Relaxed point defects in TiSn7O16 (Immm)

Each is one defect in a periodic cell, named by the atoms that it adds and removes. Nearby atoms may have rearranged, and its site needn't be the most stable one. Unless it was free, the lattice is the bulk crystal's, which may come from another functional.

One O vacancy (O63Sn28Ti4, charge +2), loosely relaxed in r2SCAN:
95
Lattice="-6.7004 6.7078 0 6.7004 6.7078 0 0 0 -12.6915" pbc="T T T"
O -4.749 6.732 -12.681
O 4.75 6.731 -12.68
Sn -3.345 10.06 -12.684
Sn 3.345 10.06 -12.684
O -1.287 3.234 -12.631
O 1.288 3.231 -12.632
O 0.002 5.543 -11.174
O -0.001 8.031 -11.188
O 0.002 12.304 -11.187
Sn 0.001 3.586 -11.107
O -3.315 4.666 -11.094
O 3.311 4.667 -11.094
Sn -3.344 6.715 -11.126
Sn 3.343 6.716 -11.126
O -3.304 8.761 -11.094
O 3.308 8.761 -11.093
Sn 0 10.092 -11.114
O -1.284 3.262 -9.566
O 1.283 3.258 -9.566
O -2.056 6.718 -9.521
O 2.056 6.721 -9.521
O -4.688 6.754 -9.545
Sn 0 6.772 -9.534
O 4.688 6.75 -9.545
Sn -3.343 10.059 -9.486
O -1.288 10.141 -9.521
O 1.288 10.137 -9.521
Sn 3.343 10.06 -9.486
Sn 0 13.249 -9.415
O -0.002 1.26 -7.954
O 0.002 5.384 -7.987
Sn 0 3.322 -7.92
O -3.346 4.638 -7.873
O 3.344 4.638 -7.873
Sn -3.348 6.715 -7.92
Sn 3.348 6.715 -7.92
O -0.001 8.004 -7.93
O -3.345 8.787 -7.866
O 3.347 8.787 -7.866
Sn 0 10.017 -7.89
O 0.002 12.047 -7.846
O -1.346 3.34 -6.36
O 1.347 3.338 -6.36
O -2.032 6.702 -6.352
O 2.033 6.704 -6.351
O -4.661 6.708 -6.347
Sn 0.001 6.671 -6.348
O 4.662 6.706 -6.347
O -1.355 10.039 -6.335
O 1.356 10.037 -6.335
Ti -3.348 10.059 -6.335
Ti 3.349 10.059 -6.335
Sn 0.001 13.413 -6.313
O -0.001 1.321 -4.765
Sn 0 3.353 -4.78
O -3.34 4.633 -4.835
O 3.34 4.633 -4.836
O 0.001 5.378 -4.751
Sn -3.337 6.71 -4.773
Sn 3.339 6.71 -4.772
O -3.359 8.785 -4.832
O 3.361 8.785 -4.832
Sn 0 10.03 -4.772
O -0.001 7.98 -4.743
O 0.001 12.094 -4.745
Sn 0.001 0.028 -3.207
O -1.295 3.336 -3.158
O 1.296 3.335 -3.158
Sn -3.344 3.363 -3.201
Sn 3.345 3.363 -3.201
O -4.656 6.706 -3.171
O -2.043 6.699 -3.166
Sn 0.001 6.658 -3.151
O 2.044 6.701 -3.165
O 4.658 6.704 -3.171
O -1.307 10.048 -3.168
O 1.308 10.046 -3.168
Sn 0 3.324 -1.566
O -3.328 4.666 -1.576
O 3.327 4.666 -1.576
Sn -3.35 6.72 -1.574
Sn 3.352 6.72 -1.574
O -3.347 8.766 -1.587
O 3.35 8.766 -1.587
Sn 0 9.994 -1.597
O 0.001 12.078 -1.607
O 0 1.234 -1.514
O 0.001 5.404 -1.466
O -0.001 7.965 -1.525
Ti 0.001 13.224 -0.219
O -2.006 6.731 -0.004
O 2.007 6.733 -0.005
Ti 0 6.777 -0.03
O -1.295 10.142 -0.004
O 1.295 10.139 -0.004

One O vacancy (O63Sn28Ti4, charge -2), loosely relaxed in r2SCAN:
95
Lattice="-6.7004 6.7078 0 6.7004 6.7078 0 0 0 -12.6915" pbc="T T T"
O -4.675 6.705 -12.678
O -2.008 6.705 -12.683
Ti 0.023 6.706 -12.69
O 2.021 6.706 -12.683
Ti 0.001 13.413 -12.665
O -0.006 1.316 -11.29
O -0.006 12.096 -11.29
O 0.025 5.418 -11.207
O 0.025 7.993 -11.207
Sn 0.001 3.357 -11.124
O -3.388 4.648 -11.07
O 3.359 4.656 -11.106
Sn -3.327 6.705 -11.089
Sn 3.415 6.706 -11.119
O -3.389 8.762 -11.07
O 3.36 8.755 -11.106
Sn 0.001 10.054 -11.124
Sn 0.056 6.706 -9.56
O -1.301 3.361 -9.526
O 1.298 3.35 -9.521
Sn 3.353 3.394 -9.48
Sn -6.531 6.706 -9.538
O -1.971 6.707 -9.541
O 2.093 6.707 -9.532
O 4.726 6.706 -9.526
Sn 3.352 10.017 -9.479
O -1.3 10.051 -9.525
O 1.298 10.062 -9.522
Sn -3.448 6.705 -8.014
O -0.018 1.336 -7.855
Sn -0.006 3.356 -7.904
O -3.38 4.585 -7.866
O 3.362 4.65 -7.862
O 0.033 5.395 -7.942
Sn 3.398 6.706 -7.925
O 0.034 8.017 -7.941
O -3.381 8.825 -7.866
O 3.363 8.761 -7.862
Sn -0.004 10.055 -7.903
O -0.015 12.075 -7.855
O -2.076 6.706 -6.407
Sn -0.026 6.706 -6.357
O 2.028 6.706 -6.356
Ti -3.359 3.39 -6.338
O -1.359 3.391 -6.332
O 1.347 3.37 -6.324
O -4.677 6.706 -6.316
O 4.656 6.705 -6.315
Sn 6.688 6.705 -6.313
Ti -3.36 10.022 -6.337
O -1.359 10.021 -6.332
O 1.348 10.041 -6.325
Sn -0.013 3.358 -4.774
O -3.357 4.632 -4.824
O 3.346 4.642 -4.824
Sn -3.337 6.704 -4.786
Sn 3.323 6.706 -4.771
O -3.356 8.778 -4.823
O 3.346 8.768 -4.825
Sn -0.011 10.052 -4.776
O -0.013 1.311 -4.724
O -0.025 5.408 -4.749
O -0.024 8.003 -4.748
O -0.012 12.099 -4.723
O -1.314 3.369 -3.173
O 1.294 3.375 -3.178
Sn 3.34 3.367 -3.209
O -4.645 6.705 -3.182
O -2.056 6.705 -3.173
O 2.035 6.706 -3.163
O 4.637 6.705 -3.174
O -1.313 10.042 -3.173
O 1.294 10.035 -3.176
Sn 3.34 10.042 -3.212
Sn -0.012 6.704 -3.138
Sn 6.698 6.706 -3.129
Sn -0.011 3.344 -1.582
O -3.362 4.653 -1.609
O 3.352 4.654 -1.595
Sn -3.358 6.704 -1.568
Sn 3.349 6.705 -1.57
O -3.362 8.755 -1.607
O 3.352 8.757 -1.596
Sn -0.011 10.066 -1.579
O 0.005 1.291 -1.55
O -0.005 5.421 -1.521
O -0.005 7.989 -1.521
O 0.005 12.12 -1.55
Sn -3.36 3.363 -0.003
O -1.326 3.384 -0.006
O 1.311 3.377 -0.016
O 4.695 6.706 -0.024
Sn -3.36 10.046 -0.002
O -1.327 10.028 -0.005
O 1.313 10.035 -0.016

One O vacancy (O63Sn28Ti4, charge -1, atomic moments summing to 0.9 μB), relaxed in r2SCAN:
95
Lattice="-6.7004 6.7078 0 6.7004 6.7078 0 0 0 -12.6915" pbc="T T T"
O -1.323 3.36 -12.69
O -2.019 6.703 -12.674
O 2.012 6.703 -12.683
O -1.323 10.046 -12.69
Ti -0.002 13.41 -12.684
O 0.018 1.293 -11.214
O 0.01 5.419 -11.193
O 0.009 7.988 -11.193
O 0.018 12.114 -11.216
Sn 0.002 3.351 -11.119
O -3.39 4.647 -11.073
O 3.357 4.654 -11.104
Sn -3.367 6.703 -11.1
Sn 3.395 6.703 -11.122
O -3.391 8.759 -11.072
O 3.357 8.753 -11.103
Sn 0.002 10.055 -11.12
Sn 0.03 6.703 -9.562
O -1.301 3.352 -9.523
O 1.299 3.355 -9.52
Sn 3.352 3.388 -9.481
Sn -6.581 6.703 -9.55
O -2.019 6.705 -9.54
O 2.077 6.705 -9.533
O 4.712 6.703 -9.523
Sn 3.352 10.022 -9.481
O -1.301 10.056 -9.524
O 1.299 10.052 -9.52
O 0.014 5.399 -7.951
Sn -3.446 6.705 -7.993
O 0.015 8.008 -7.951
O 0.016 1.314 -7.909
Sn -0.002 3.356 -7.912
O -3.377 4.6 -7.872
O 3.356 4.647 -7.863
Sn 3.378 6.704 -7.927
O -3.376 8.81 -7.872
O 3.357 8.762 -7.864
Sn -0.002 10.05 -7.913
O 0.019 12.093 -7.91
O -2.078 6.705 -6.405
Sn -0.028 6.703 -6.357
O 2.024 6.704 -6.357
Ti -3.361 3.376 -6.343
O -1.355 3.368 -6.348
O 1.342 3.359 -6.336
O -4.682 6.705 -6.322
O 4.658 6.703 -6.333
Sn 6.686 6.702 -6.327
Ti -3.362 10.034 -6.343
O -1.354 10.041 -6.348
O 1.341 10.047 -6.336
Sn -0.015 3.353 -4.778
O -3.354 4.628 -4.829
O 3.344 4.638 -4.831
O -0.028 5.403 -4.754
Sn -3.342 6.704 -4.784
Sn 3.326 6.703 -4.773
O -0.027 8.002 -4.753
O -3.354 8.78 -4.83
O 3.345 8.769 -4.831
Sn -0.014 10.052 -4.776
O -0.016 1.306 -4.737
O -0.015 12.1 -4.737
O -1.315 3.36 -3.176
O 1.292 3.366 -3.18
Sn 3.338 3.363 -3.211
O -4.649 6.704 -3.181
O -2.055 6.704 -3.174
O 2.033 6.703 -3.166
O 4.635 6.703 -3.175
O -1.316 10.047 -3.176
O 1.293 10.04 -3.179
Sn 3.338 10.042 -3.211
Sn -0.011 6.702 -3.14
Sn 6.694 6.702 -3.135
Sn -0.012 3.343 -1.582
O -3.358 4.651 -1.606
O 3.346 4.652 -1.596
Sn -3.357 6.702 -1.57
Sn 3.344 6.702 -1.57
O -3.358 8.754 -1.606
O 3.347 8.753 -1.597
Sn -0.012 10.062 -1.583
O 0 1.286 -1.541
O -0.013 5.42 -1.517
O -0.012 7.986 -1.518
O 0.001 12.121 -1.539
O 1.307 3.362 -0.011
O -4.69 6.703 0
Ti 0.004 6.703 0
O 4.698 6.703 -0.013
Sn -3.361 10.048 -0.005
O 1.307 10.044 -0.011
Sn 3.34 10.065 -0.005

One O vacancy (O63Sn28Ti4, charge +1, atomic moments summing to 0.6 μB), loosely relaxed in r2SCAN:
95
Lattice="-6.7004 6.7078 0 6.7004 6.7078 0 0 0 -12.6915" pbc="T T T"
O -1.3 3.246 -12.659
O 1.3 3.246 -12.66
O -4.736 6.715 -12.684
O 4.737 6.714 -12.683
O 0.001 5.448 -11.177
O -0.001 7.992 -11.203
O 0.001 12.213 -11.205
Sn 0 3.429 -11.092
O -3.331 4.651 -11.103
O 3.329 4.651 -11.102
Sn -3.341 6.699 -11.123
Sn 3.341 6.699 -11.124
O -3.32 8.748 -11.097
O 3.323 8.748 -11.096
Sn 0 10.064 -11.122
Sn 0 0.06 -9.554
O -1.304 3.321 -9.519
O 1.304 3.316 -9.52
O -4.646 6.731 -9.535
O -2.04 6.706 -9.524
Sn 0 6.748 -9.543
O 2.04 6.708 -9.524
O 4.646 6.728 -9.535
Sn -3.34 10.053 -9.489
O -1.295 10.091 -9.535
O 1.295 10.09 -9.535
Sn 3.341 10.054 -9.489
O 0.002 5.414 -7.96
O 0.001 12.138 -7.985
O 0 1.324 -7.917
Sn 0.001 3.367 -7.904
O -3.349 4.633 -7.869
O 3.347 4.633 -7.869
Sn -3.343 6.708 -7.925
Sn 3.343 6.708 -7.925
O -0.002 8.038 -7.943
O -3.339 8.784 -7.858
O 3.341 8.784 -7.858
Sn 0 10.088 -7.921
O -4.658 6.701 -6.351
Sn 0 6.714 -6.351
O 4.659 6.699 -6.352
O -1.347 10.077 -6.352
O 1.347 10.075 -6.352
Sn 0 13.403 -6.361
Ti -3.349 3.356 -6.347
O -1.353 3.369 -6.343
O 1.354 3.367 -6.343
Ti 3.35 3.357 -6.346
O -2.033 6.704 -6.35
O 2.034 6.706 -6.35
O -0.001 1.314 -4.782
Sn 0 3.356 -4.777
O -3.35 4.63 -4.832
O 3.348 4.63 -4.832
O 0.001 5.393 -4.757
Sn -3.343 6.705 -4.774
Sn 3.344 6.705 -4.774
O -3.348 8.781 -4.841
O 3.35 8.781 -4.841
Sn 0.001 10.049 -4.782
O 0.001 12.106 -4.762
O -0.001 7.999 -4.74
Sn 0 0.029 -3.205
O -1.298 3.329 -3.164
O 1.299 3.327 -3.164
Sn -3.348 3.351 -3.208
Sn 3.348 3.351 -3.208
O -4.656 6.7 -3.176
O -2.046 6.693 -3.17
O 2.047 6.694 -3.17
O 4.657 6.698 -3.176
O -1.303 10.048 -3.175
O 1.304 10.045 -3.175
Sn 0 6.662 -3.149
Sn 0 3.301 -1.568
O -3.34 4.652 -1.587
O 3.339 4.653 -1.587
Sn -3.354 6.704 -1.575
Sn 3.355 6.704 -1.575
O -3.341 8.75 -1.599
O 3.343 8.751 -1.599
Sn 0 9.98 -1.598
O 0.001 12.08 -1.586
O -0.001 1.222 -1.52
O 0.001 5.386 -1.488
O -0.001 7.943 -1.516
Ti 0.001 13.211 -0.159
O -2.007 6.701 -0.006
Ti 0 6.7 -0.012
O 2.007 6.703 -0.006
Sn -3.346 10.046 0.001
Sn 3.346 10.045 0.001
O -1.3 10.097 -0.013
O 1.301 10.094 -0.013

One O vacancy (O63Sn28Ti4), loosely relaxed in r2SCAN:
95
Lattice="-6.7004 6.7078 0 6.7004 6.7078 0 0 0 -12.6915" pbc="T T T"
Sn 3.281 3.354 -12.689
O -4.699 6.689 -12.69
Ti -0.006 6.718 -12.689
O 2.001 6.727 -12.69
O -1.361 10.062 -12.689
Ti -0.006 13.403 -12.689
O 0.031 1.261 -11.199
Sn 0.079 3.353 -11.181
O 0.032 5.447 -11.199
O -0.008 7.997 -11.174
O -0.007 12.127 -11.175
O -3.363 4.658 -11.09
O 3.295 4.662 -11.093
Sn -3.357 6.698 -11.121
Sn 3.343 6.717 -11.121
O -3.405 8.753 -11.093
O 3.338 8.757 -11.09
Sn -0.015 10.061 -11.115
O -1.267 3.354 -9.573
Sn -3.325 3.354 -9.491
O 1.316 3.354 -9.508
Sn 3.35 3.354 -9.476
Sn -6.695 6.703 -9.548
O -4.649 6.704 -9.51
O -2.044 6.716 -9.527
Sn 0.006 6.714 -9.548
O 2.052 6.712 -9.51
O 4.656 6.699 -9.527
O -1.31 10.062 -9.515
O 1.309 10.062 -9.52
O -0.003 1.303 -7.947
Sn -0.007 3.354 -7.93
O -3.329 4.63 -7.859
O -0.002 5.405 -7.947
Sn -3.34 6.706 -7.92
Sn 3.361 6.71 -7.92
O 0.003 8.014 -7.941
O 3.372 8.785 -7.859
Sn 0.011 10.062 -7.915
O 0.003 12.11 -7.941
O 3.356 4.636 -7.848
O -3.343 8.78 -7.848
Ti -3.341 3.354 -6.345
O -1.344 3.354 -6.346
O 1.344 3.354 -6.346
Ti 3.346 3.354 -6.344
Sn -6.692 6.71 -6.345
O -4.654 6.7 -6.345
O -2.03 6.706 -6.344
Sn 0.008 6.706 -6.345
O 2.046 6.716 -6.344
O 4.67 6.709 -6.344
O -1.34 10.062 -6.345
O 1.362 10.062 -6.344
Sn -0.008 3.354 -4.763
O -3.33 4.63 -4.831
O 3.355 4.636 -4.84
Sn -3.34 6.705 -4.769
Sn 3.361 6.71 -4.769
O -3.345 8.78 -4.84
O 3.371 8.785 -4.831
Sn 0.009 10.062 -4.774
O -0.002 1.303 -4.742
O -0.002 5.405 -4.742
O 0.002 8.014 -4.747
O 0.002 12.11 -4.747
Sn -3.328 3.354 -3.199
O 1.312 3.354 -3.18
Sn 3.347 3.354 -3.212
O -4.649 6.703 -3.179
O -2.044 6.714 -3.162
O 2.052 6.713 -3.179
O 4.656 6.701 -3.162
O -1.313 10.062 -3.174
O 1.306 10.062 -3.169
O -1.269 3.354 -3.12
Sn -6.695 6.703 -3.14
Sn 0.006 6.714 -3.14
O -3.362 4.658 -1.6
O 3.295 4.661 -1.595
Sn -3.358 6.699 -1.568
Sn 3.343 6.716 -1.568
O -3.405 8.754 -1.595
O 3.339 8.757 -1.6
Sn -0.018 10.061 -1.574
O 0.033 1.263 -1.49
Sn 0.071 3.354 -1.511
O 0.034 5.444 -1.49
O -0.009 7.996 -1.514
O -0.009 12.127 -1.514
O -1.337 3.354 0.001
O -2.004 6.713 0.001
O 4.696 6.701 0.001
O 1.292 10.062 0
Sn 3.33 10.062 0.001

One interstitial Au atom (AuO64Sn28Ti4, charge +3), loosely relaxed in r2SCAN:
97
Lattice="-6.7004 6.7078 0 6.7004 6.7078 0 0 0 -12.6915" pbc="T T T"
O -4.635 6.411 -12.68
O -1.975 6.693 -12.684
Ti 0.033 6.74 -12.687
O 1.991 6.678 -12.687
Au -5.067 8.317 -12.675
Ti 6.402 6.423 -12.616
O -3.511 8.692 -11.335
O -0.243 1.257 -11.157
O -0.056 5.445 -11.163
O 0.013 7.972 -11.19
O -3.283 4.56 -11.063
O 3.343 4.644 -11.085
Sn -3.219 6.544 -11.074
Sn 3.286 6.713 -11.065
O 3.334 8.732 -11.098
Sn 0.038 10.007 -11.088
O -0.058 12.099 -11.113
Sn -0.176 3.41 -11.047
O 1.252 3.297 -9.573
O -4.645 6.723 -9.588
O -1.359 9.969 -9.574
Sn -0.019 0.038 -9.505
Sn 3.293 3.343 -9.484
Sn 0.004 6.715 -9.514
O 2.023 6.698 -9.494
O 4.621 6.686 -9.504
O -2.032 6.772 -9.491
O 1.281 10.053 -9.505
O -1.357 3.345 -9.438
Sn 3.313 9.994 -9.433
O -0.014 12.106 -7.963
O 0.013 1.309 -7.915
Sn -0.004 3.352 -7.884
O -3.373 4.634 -7.868
O 3.323 4.618 -7.883
O 0.004 5.391 -7.95
Sn -3.387 6.706 -7.918
Sn 3.34 6.688 -7.894
O 0.002 8.017 -7.934
O -3.39 8.774 -7.887
Sn -0.048 10.059 -7.917
O 3.327 8.755 -7.82
Ti 3.342 3.372 -6.36
O -2.048 6.703 -6.365
O -1.375 10.084 -6.354
O 1.329 10.091 -6.363
O -1.358 3.359 -6.332
O 1.358 3.363 -6.346
O -4.68 6.696 -6.349
Sn -0.004 6.695 -6.348
O 2.038 6.678 -6.33
O 4.675 6.681 -6.345
Ti 3.329 10.081 -6.344
Sn -0.003 13.394 -6.337
O -3.364 8.771 -4.865
O 3.337 8.781 -4.854
Sn 0.015 3.352 -4.791
O -3.369 4.642 -4.831
O 3.353 4.634 -4.838
Sn -3.362 6.707 -4.796
Sn 3.383 6.714 -4.78
O -0.003 8.037 -4.777
Sn -0.007 10.081 -4.799
O 0.03 1.304 -4.736
O 0.007 5.398 -4.738
O 0.017 12.121 -4.721
Sn -3.345 10.031 -3.259
O -1.326 3.3 -3.209
O -2.007 6.713 -3.238
O 2.047 6.742 -3.214
Sn 0.023 6.755 -3.193
Sn 3.335 10.044 -3.24
O -1.288 10.079 -3.177
O 1.31 10.072 -3.188
O 1.29 3.32 -3.133
Sn -6.663 6.725 -3.15
O -4.616 6.751 -3.114
O 4.684 6.784 -3.136
O 3.326 4.713 -1.7
Sn -0.107 3.5 -1.641
O -3.282 4.626 -1.615
Sn -3.191 6.654 -1.628
Sn 3.279 6.746 -1.621
O -3.17 8.794 -1.598
O 3.338 8.756 -1.594
Sn 0.045 10.041 -1.618
O -0.019 5.497 -1.541
O 0.013 7.992 -1.503
O -0.047 12.158 -1.518
O 0.104 1.328 -1.333
Sn 3.54 3.588 -0.086
O -1.326 3.363 -0.022
O 1.289 3.55 -0.004
O 4.585 6.564 -0.005
Sn 3.33 10.033 -0.008
O 1.315 10.101 -0.001
O -1.209 10.166 -0.001

One interstitial Au atom (AuO64Sn28Ti4, charge +4, atomic moments summing to 0.9 μB), loosely relaxed in r2SCAN:
97
Lattice="-6.7004 6.7078 0 6.7004 6.7078 0 0 0 -12.6915" pbc="T T T"
Ti -0.29 13.057 -12.668
O -3.539 8.706 -11.351
O -0.049 1.285 -11.248
O -0.046 5.478 -11.162
O 0.024 7.978 -11.196
O -3.283 4.57 -11.072
Sn -3.199 6.552 -11.072
Sn 3.286 6.733 -11.065
O 3.331 8.742 -11.101
Sn 0.038 10.006 -11.083
O -0.054 12.106 -11.116
Sn -0.168 3.477 -11.044
O 3.338 4.671 -11.037
O 1.255 3.313 -9.574
O -4.624 6.725 -9.592
O -1.364 9.965 -9.576
Sn 0.021 0.023 -9.507
O -1.354 3.307 -9.458
Sn 3.292 3.353 -9.451
Sn 0.021 6.737 -9.507
O 2.043 6.709 -9.485
O -2.017 6.792 -9.492
O 4.665 6.751 -9.54
O 1.279 10.06 -9.504
Sn 3.311 10.009 -9.436
O -0.005 5.39 -7.962
O -0.016 12.1 -7.968
O 0.035 1.303 -7.93
Sn -0.011 3.348 -7.887
O -3.363 4.641 -7.873
O 3.345 4.637 -7.87
Sn -3.366 6.71 -7.913
Sn 3.372 6.709 -7.901
O 0.009 8.018 -7.925
O -3.396 8.778 -7.871
Sn -0.048 10.055 -7.911
O 3.327 8.768 -7.826
O -4.67 6.687 -6.35
O -2.039 6.711 -6.356
O -1.385 10.075 -6.351
O 1.32 10.097 -6.353
O -1.363 3.352 -6.34
O 1.352 3.372 -6.347
Ti 3.333 3.378 -6.347
Sn 0.01 6.682 -6.348
O 2.051 6.673 -6.342
O 4.689 6.69 -6.345
Ti 3.316 10.089 -6.346
Sn 0.01 13.386 -6.345
O 3.328 8.775 -4.864
Sn -0.001 3.346 -4.798
O -3.364 4.642 -4.824
O 3.351 4.637 -4.826
Sn -3.358 6.709 -4.794
Sn 3.385 6.713 -4.786
O 0.006 8.024 -4.778
O -3.387 8.775 -4.844
Sn -0.036 10.06 -4.793
O 0.046 1.299 -4.749
O 0 5.391 -4.734
O -0.005 12.102 -4.726
Sn 3.318 10.023 -3.252
O -1.343 3.282 -3.22
Sn 3.312 3.334 -3.25
Sn -6.659 6.718 -3.176
Sn 0.028 6.748 -3.195
O 2.052 6.728 -3.213
O -2.007 6.763 -3.225
O 1.289 10.067 -3.192
O 1.263 3.318 -3.121
O -4.614 6.735 -3.106
O 4.69 6.786 -3.137
O -1.336 10.003 -3.142
O 3.336 4.703 -1.689
Sn -0.149 3.509 -1.647
O -3.277 4.594 -1.619
Sn -3.183 6.59 -1.631
Sn 3.288 6.745 -1.627
O 3.329 8.75 -1.593
Sn 0.04 10.015 -1.617
O -0.053 12.128 -1.557
O -0.037 5.497 -1.538
O 0.02 7.984 -1.501
O -3.374 8.763 -1.481
O 0.099 1.306 -1.332
O -1.326 3.349 -0.007
O 1.285 3.556 -0.007
Sn 3.539 3.651 -0.032
O -4.648 6.42 -0.001
O 4.603 6.563 0
O -1.977 6.699 0.001
O 2.004 6.662 -0.001
Ti 0.045 6.751 0.001
Au -5.077 8.326 -0.002
Sn 3.324 10.024 -0.004
O 1.308 10.116 -0.003
O -1.219 10.17 -0.001

One interstitial Au atom (AuO128Sn56Ti8, charge +1), loosely relaxed in r2SCAN:
193
Lattice="0 -13.4156 0 0 -6.7078 -12.6915 13.4008 -6.7078 0" pbc="T T T"
O 8.773 -20.352 -12.681
O 1.306 -16.775 -12.689
O 2.027 -13.442 -12.683
Au 8.062 -18.521 -11.35
O 13.382 -25.569 -11.188
O 6.694 -21.435 -11.18
O 13.39 -21.416 -11.183
O 6.139 -18.966 -11.209
O 13.391 -14.709 -11.187
O 6.643 -14.536 -11.163
O 0.022 -12.148 -11.184
O 6.719 -12.103 -11.19
Sn 13.384 -23.495 -11.119
O 10.126 -22.282 -11.084
Sn 10.21 -20.302 -11.119
Sn 3.313 -20.141 -11.117
O 3.343 -18.092 -11.098
O 10.097 -18.084 -11.124
Sn 6.582 -16.482 -11.087
O 3.412 -15.483 -11.092
O 10.093 -15.463 -11.091
Sn 3.388 -13.423 -11.121
Sn 10.042 -13.417 -11.128
O 3.363 -11.373 -11.099
O 10.033 -11.394 -11.103
Sn 0.026 -10.073 -11.117
Sn 6.711 -10.075 -11.12
O 3.335 -8.77 -11.096
Sn 0.044 -13.429 -9.552
Sn 13.381 -13.429 -9.553
O 12.098 -23.515 -9.51
O 8.78 -20.291 -9.525
O 4.605 -20.212 -9.496
Sn 6.648 -20.206 -9.521
O 11.393 -20.131 -9.497
O 1.294 -16.775 -9.528
Sn 3.328 -16.787 -9.481
O 12.107 -16.793 -9.527
O 5.385 -16.742 -9.488
Sn 10.075 -16.709 -9.452
O 8.017 -16.542 -9.48
O 2.075 -13.442 -9.53
O 4.667 -13.378 -9.505
O 8.75 -13.414 -9.511
O 11.338 -13.428 -9.517
Sn 6.709 -13.33 -9.514
O 1.31 -10.075 -9.516
Sn 3.358 -10.072 -9.486
O 5.408 -10.058 -9.515
O 8.008 -10.065 -9.511
Sn 10.054 -10.123 -9.466
O 2.021 -6.715 -9.518
O 6.735 -18.817 -7.989
O 10.074 -22.223 -7.852
Sn 10.049 -20.14 -7.919
O 3.346 -18.064 -7.86
O 10.018 -18.053 -7.886
Sn 0 -16.787 -7.913
Sn 6.714 -16.746 -7.902
O 3.349 -15.499 -7.856
O 0.012 -14.737 -7.948
O 6.67 -14.688 -7.937
O 13.388 -14.737 -7.945
Sn 3.356 -13.423 -7.919
Sn 10.05 -13.42 -7.906
O 0.018 -12.125 -7.949
O 6.716 -12.084 -7.907
O 13.397 -12.128 -7.943
O 3.351 -11.35 -7.855
Sn 0.009 -10.077 -7.914
Sn 6.702 -10.056 -7.902
O 6.687 -8.022 -7.913
Sn 3.317 -6.726 -7.913
O 10.087 -15.48 -7.818
O 10.044 -11.363 -7.836
O 3.335 -8.799 -7.849
O 8.731 -20.128 -6.351
O 11.359 -20.123 -6.354
O 5.358 -16.777 -6.352
O 12.05 -16.802 -6.351
Sn 0 -13.432 -6.351
O 2.038 -13.429 -6.351
O 4.658 -6.703 -6.356
Sn 6.693 -20.097 -6.348
O 1.352 -16.783 -6.349
Ti 3.346 -16.778 -6.35
O 8.056 -16.764 -6.338
Ti 10.06 -16.788 -6.335
O 4.663 -13.414 -6.344
Sn 6.697 -13.417 -6.33
O 8.732 -13.428 -6.335
O 11.359 -13.417 -6.334
Sn 13.39 -13.433 -6.344
O 1.349 -10.072 -6.343
Ti 3.348 -10.073 -6.345
O 5.348 -10.063 -6.343
Ti 10.055 -10.057 -6.341
O 12.052 -10.077 -6.346
O 8.057 -10.049 -6.342
O 2.027 -6.726 -6.337
O 13.382 -21.445 -4.753
Sn 10.045 -20.135 -4.78
O 6.702 -18.805 -4.756
O 13.398 -18.834 -4.757
O 10.046 -18.058 -4.842
Sn 6.699 -16.755 -4.778
O 3.357 -15.501 -4.845
O 10.059 -15.497 -4.842
Sn 3.35 -13.425 -4.78
Sn 10.046 -13.425 -4.764
O 3.35 -11.351 -4.836
O 10.046 -11.356 -4.84
Sn 0.005 -10.079 -4.78
Sn 13.398 -10.079 -4.783
Sn 6.699 -10.049 -4.784
O 3.356 -8.792 -4.835
O 10.058 -8.791 -4.838
O 6.694 -8.006 -4.764
Sn 3.349 -6.72 -4.773
O 3.351 -4.646 -4.848
O 6.692 -14.709 -4.731
O 13.391 -14.738 -4.745
O 6.702 -12.095 -4.748
O 0.004 -5.419 -4.749
O 11.344 -20.106 -3.189
Sn 13.382 -20.135 -3.152
Sn 3.349 -16.79 -3.217
O 5.395 -16.785 -3.184
O 8.009 -16.759 -3.181
Sn 10.059 -16.773 -3.217
O 12.104 -16.791 -3.182
O 2.025 -13.427 -3.203
O 4.64 -13.404 -3.171
O 8.743 -13.418 -3.161
O 11.354 -13.404 -3.166
O 1.308 -10.081 -3.174
Sn 3.354 -10.074 -3.209
O 5.406 -10.073 -3.17
O 8.006 -10.057 -3.181
Sn 10.056 -10.091 -3.222
O 12.101 -10.102 -3.172
O 2.051 -6.72 -3.175
O 4.654 -6.703 -3.183
Sn 6.694 -6.709 -3.168
O 8.738 -6.712 -3.187
O 1.305 -3.368 -3.19
Sn 6.692 -13.376 -3.147
Sn 0.005 -6.721 -3.144
O 10.117 -8.735 -1.668
O 10.037 -18.088 -1.62
Sn 6.7 -16.778 -1.598
O 3.32 -15.483 -1.622
O 10.091 -15.486 -1.614
O 6.647 -14.713 -1.559
Sn 3.285 -13.437 -1.601
Sn 10.062 -13.43 -1.567
O 3.359 -11.384 -1.594
O 10 -11.36 -1.564
Sn 0.002 -10.076 -1.583
Sn 6.712 -10.044 -1.584
O 3.353 -8.769 -1.601
Sn 3.356 -6.718 -1.58
Sn 10.043 -6.702 -1.59
O 3.353 -4.671 -1.603
Sn 0.023 -3.365 -1.589
O 13.397 -18.86 -1.515
O 6.715 -12.145 -1.457
O 0.019 -8 -1.513
O 6.662 -7.953 -1.529
O 13.396 -7.999 -1.52
O 0.027 -5.441 -1.509
O 6.709 -5.41 -1.539
O 4.623 -13.559 -0.051
Sn 10.106 -9.955 -0.054
O 8.041 -9.752 -0.056
Ti 6.704 -6.641 -0.055
O 8.016 -16.755 -0.021
Sn 10.052 -16.808 -0.025
O 12.089 -16.797 -0.013
Ti 6.534 -13.561 -0.049
O 1.977 -13.424 -0.003
O 11.449 -13.425 -0.021
Sn 3.335 -10.076 -0.005
O 12.115 -10.078 -0.007
O 5.391 -10.015 -0.011
Ti 0.053 -6.718 -0.009
O 4.71 -6.68 -0.017
O 8.694 -6.715 -0.015
O 11.384 -6.728 -0.013
Ti 13.384 -6.722 -0.006
O 1.323 -3.364 -0.007
Sn 3.358 -3.359 -0.009
O 5.397 -3.337 -0.014
